Relaxed structures: CuZn(110) on MgO(001) (rock salt structure)

The metal film is strained to fit the substrate, and the learned potential PET-MAD placed it. DFT then relaxed the substrate's upper half and the film's two nearest planes, with the rest of the film rigid.

The strained film alone (36 Cu and 36 Zn atoms), relaxed in r2SCAN+rVV10:
72
Lattice="-5.9329 5.9329 0 -8.8994 -8.8994 0 0 0 26.494" pbc="T T F"
Zn -9.019 -6.734 14.628
Zn -7.78 -4.138 14.584
Zn -11.509 -2.539 14.606
Zn -6.569 -1.546 14.611
Zn -1.618 -0.559 14.616
Zn -10.005 0.192 14.626
Zn -5.057 1.18 14.618
Zn -8.769 2.786 14.606
Zn -3.824 3.78 14.584
Cu -6.545 -6.23 14.816
Cu -10.252 -4.625 14.802
Cu -5.309 -3.635 14.806
Cu -13.979 -3.042 14.815
Cu -9.039 -2.059 14.808
Cu -4.099 -1.069 14.804
Cu -7.524 0.7 14.813
Cu -2.586 1.687 14.817
Cu -6.297 3.282 14.809
Cu -10.757 -1.184 16.701
Cu -5.812 -0.192 16.715
Cu -0.87 0.796 16.718
Zn -10.874 -5.938 16.813
Cu -8.398 -5.43 16.759
Zn -5.929 -4.953 16.812
Cu -12.098 -3.833 16.764
Zn -9.622 -3.329 16.818
Cu -7.153 -2.844 16.76
Zn -4.676 -2.338 16.816
Cu -2.204 -1.849 16.769
Zn -13.228 -1.671 16.767
Zn -8.282 -0.682 16.76
Zn -3.341 0.306 16.759
Cu -9.392 1.487 16.764
Zn -6.922 1.97 16.814
Cu -4.446 2.477 16.756
Zn -5.664 4.582 16.818
Zn -9.091 -6.781 18.821
Cu -6.619 -6.287 18.821
Cu -10.245 -4.639 18.821
Zn -7.773 -4.144 18.821
Cu -5.301 -3.65 18.821
Cu -13.871 -2.991 18.821
Zn -11.399 -2.496 18.821
Cu -8.927 -2.002 18.821
Zn -6.455 -1.507 18.821
Cu -3.982 -1.013 18.821
Zn -1.51 -0.519 18.821
Zn -10.08 0.141 18.821
Cu -7.608 0.635 18.821
Zn -5.136 1.129 18.821
Cu -2.664 1.624 18.821
Zn -8.762 2.778 18.821
Cu -6.29 3.272 18.821
Zn -3.818 3.766 18.821
Zn -10.904 -5.957 20.876
Cu -8.432 -5.463 20.876
Zn -5.96 -4.968 20.876
Cu -12.058 -3.814 20.876
Zn -9.586 -3.32 20.876
Cu -7.114 -2.826 20.876
Zn -4.642 -2.331 20.876
Cu -2.17 -1.837 20.876
Zn -13.211 -1.672 20.876
Cu -10.739 -1.178 20.876
Zn -8.267 -0.683 20.876
Cu -5.795 -0.189 20.876
Zn -3.323 0.305 20.876
Cu -0.851 0.8 20.876
Cu -9.421 1.459 20.876
Zn -6.949 1.954 20.876
Cu -4.477 2.448 20.876
Zn -5.631 4.59 20.876

The substrate's slab alone (48 Mg and 48 O atoms), relaxed in r2SCAN+rVV10:
96
Lattice="-5.9329 5.9329 0 -8.8994 -8.8994 0 0 0 26.494" pbc="T T F"
O -7.416 -7.416 5.5
Mg -8.899 -5.933 5.54
Mg -5.933 -5.933 5.54
O -10.383 -4.45 5.5
O -7.416 -4.45 5.5
O -4.45 -4.45 5.5
Mg -11.866 -2.967 5.54
Mg -8.899 -2.967 5.54
Mg -5.933 -2.967 5.54
Mg -2.966 -2.967 5.54
O -10.383 -1.483 5.5
O -7.416 -1.483 5.5
O -4.45 -1.483 5.5
O -1.483 -1.483 5.5
Mg -8.899 0 5.54
Mg -5.933 0 5.54
Mg -2.966 0 5.54
Mg 0 0 5.54
O -7.416 1.483 5.5
O -4.45 1.483 5.5
O -1.483 1.483 5.5
Mg -5.933 2.966 5.54
Mg -2.967 2.966 5.54
O -4.45 4.45 5.5
Mg -7.416 -7.416 7.622
O -8.899 -5.933 7.622
O -5.933 -5.933 7.622
Mg -10.383 -4.45 7.622
Mg -7.416 -4.45 7.622
Mg -4.45 -4.45 7.622
O -11.866 -2.967 7.622
O -8.899 -2.966 7.622
O -5.933 -2.967 7.622
O -2.966 -2.966 7.622
Mg -10.383 -1.483 7.622
Mg -7.416 -1.483 7.622
Mg -4.45 -1.483 7.622
Mg -1.483 -1.483 7.622
O -8.899 0 7.622
O -5.933 0 7.622
O -2.966 0 7.622
O 0 0 7.622
Mg -7.416 1.483 7.622
Mg -4.45 1.483 7.622
Mg -1.483 1.483 7.622
O -5.933 2.966 7.622
O -2.966 2.966 7.622
Mg -4.45 4.45 7.622
O -7.416 -7.416 9.72
Mg -8.899 -5.933 9.72
Mg -5.933 -5.933 9.72
O -10.383 -4.45 9.72
O -7.416 -4.45 9.72
O -4.45 -4.45 9.72
Mg -11.866 -2.967 9.72
Mg -8.899 -2.966 9.72
Mg -5.933 -2.967 9.72
Mg -2.966 -2.966 9.72
O -10.383 -1.483 9.72
O -7.416 -1.483 9.72
O -4.45 -1.483 9.72
O -1.483 -1.483 9.72
Mg -8.899 0 9.72
Mg -5.933 0 9.72
Mg -2.966 0 9.72
Mg 0 0 9.72
O -7.416 1.483 9.72
O -4.45 1.483 9.72
O -1.483 1.483 9.72
Mg -5.933 2.966 9.72
Mg -2.966 2.966 9.72
O -4.45 4.45 9.72
Mg -7.416 -7.416 11.801
O -8.899 -5.933 11.841
O -5.933 -5.933 11.841
Mg -10.383 -4.45 11.801
Mg -7.416 -4.45 11.801
Mg -4.45 -4.45 11.801
O -11.866 -2.967 11.841
O -8.899 -2.967 11.841
O -5.933 -2.967 11.841
O -2.967 -2.966 11.841
Mg -10.383 -1.483 11.801
Mg -7.416 -1.483 11.801
Mg -4.45 -1.483 11.801
Mg -1.483 -1.483 11.801
O -8.899 0 11.841
O -5.933 0 11.841
O -2.967 0 11.841
O 0 0 11.841
Mg -7.416 1.483 11.801
Mg -4.45 1.483 11.801
Mg -1.483 1.483 11.801
O -5.933 2.966 11.841
O -2.967 2.966 11.841
Mg -4.45 4.45 11.801

The strained film alone (36 Cu and 36 Zn atoms), relaxed in r2SCAN+rVV10:
72
Lattice="-5.9329 5.9329 0 -8.8994 -8.8994 0 0 0 26.494" pbc="T T F"
Zn -9.031 -6.794 14.03
Zn -7.713 -4.157 14.03
Zn -11.338 -2.509 14.03
Zn -6.394 -1.52 14.03
Zn -1.45 -0.531 14.03
Zn -10.02 0.128 14.03
Zn -5.076 1.117 14.03
Zn -8.701 2.765 14.03
Zn -3.757 3.754 14.03
Cu -6.559 -6.299 14.228
Cu -10.185 -4.651 14.228
Cu -5.241 -3.663 14.228
Cu -13.81 -3.003 14.228
Cu -8.866 -2.014 14.228
Cu -3.922 -1.026 14.228
Cu -7.548 0.622 14.228
Cu -2.604 1.611 14.228
Cu -6.229 3.259 14.228
Zn -10.844 -5.969 16.212
Cu -8.372 -5.475 16.159
Zn -5.9 -4.98 16.212
Cu -11.998 -3.827 16.159
Zn -9.525 -3.332 16.212
Cu -7.053 -2.838 16.159
Zn -4.581 -2.343 16.212
Cu -2.109 -1.849 16.159
Zn -13.151 -1.684 16.212
Cu -10.679 -1.19 16.159
Zn -8.207 -0.695 16.212
Cu -5.735 -0.201 16.159
Zn -3.263 0.293 16.212
Cu -0.791 0.788 16.159
Cu -9.361 1.447 16.159
Zn -6.889 1.942 16.212
Cu -4.417 2.436 16.159
Zn -5.57 4.578 16.212
Zn -9.029 -6.793 18.234
Cu -6.557 -6.298 18.234
Cu -10.183 -4.65 18.234
Zn -7.711 -4.156 18.234
Cu -5.238 -3.662 18.234
Cu -13.808 -3.002 18.234
Zn -11.336 -2.508 18.234
Cu -8.864 -2.014 18.234
Zn -6.392 -1.519 18.234
Cu -3.92 -1.025 18.234
Zn -1.448 -0.53 18.234
Zn -10.018 0.129 18.234
Cu -7.546 0.623 18.234
Zn -5.074 1.118 18.234
Cu -2.602 1.612 18.234
Zn -8.699 2.766 18.234
Cu -6.227 3.26 18.234
Zn -3.755 3.755 18.234
Zn -10.842 -5.969 20.289
Cu -8.37 -5.474 20.289
Zn -5.898 -4.98 20.289
Cu -11.995 -3.826 20.289
Zn -9.523 -3.332 20.289
Cu -7.051 -2.838 20.289
Zn -4.579 -2.343 20.289
Cu -2.107 -1.849 20.289
Zn -13.149 -1.684 20.289
Cu -10.677 -1.19 20.289
Zn -8.205 -0.695 20.289
Cu -5.733 -0.201 20.289
Zn -3.261 0.294 20.289
Cu -0.789 0.788 20.289
Cu -9.359 1.447 20.289
Zn -6.886 1.942 20.289
Cu -4.414 2.436 20.289
Zn -5.568 4.579 20.289
